Relaxed surfaces of RbNaCa2I6 (C2/m)

Miller indices refer to the conventional cell with roughly a = 15.7 Å, b = 9.0 Å, c = 24.3 Å, beta = 96.2°. A slab's termination, or an adsorbate's site, needn't be the most stable one. Unless it was free, the lattice is the bulk crystal's, which may come from another functional.

A (001) slab (8 Ca, 24 I, 4 Na and 4 Rb atoms), relaxed in r2SCAN+rVV10 with the first 24 atoms held:
40
Lattice="9.035 0 0 -4.5175 7.8278 0 0 0 39.533" pbc="T T F"
I 0 0.164 12.911
I 4.518 0.185 13.036
I -2.274 4.155 12.971
I 2.274 4.155 12.971
Rb 0 2.828 15.412
Rb 4.518 5.404 15.479
I 0 0.231 17.961
I 4.518 0.269 18.005
I -2.261 4.077 17.977
I 2.261 4.077 17.977
Ca 2.259 1.511 19.767
Ca 6.776 1.511 19.767
Na 0 5.424 19.767
Na 4.518 5.424 19.767
I 0 2.752 21.528
I 4.518 2.79 21.572
I -2.261 6.772 21.556
I 2.261 6.772 21.556
Rb 4.518 0.193 24.121
Rb 4.518 5.445 24.054
I 0 2.836 26.497
I 4.518 2.858 26.622
I -2.274 6.694 26.562
I 2.274 6.694 26.562
I 2.319 1.492 9.425
I 6.716 1.492 9.425
I 0 5.473 9.403
I 4.518 5.408 9.482
Na 0 2.816 10.958
Ca 4.518 2.758 11.147
Ca -2.204 6.755 11.1
Ca 2.204 6.755 11.1
Ca 0 0.263 28.386
Ca -2.204 4.094 28.433
Ca 2.204 4.094 28.433
Na 4.518 0.205 28.575
I 2.198 1.529 30.108
I 6.837 1.529 30.108
I 0 5.376 30.131
I 4.518 5.441 30.051
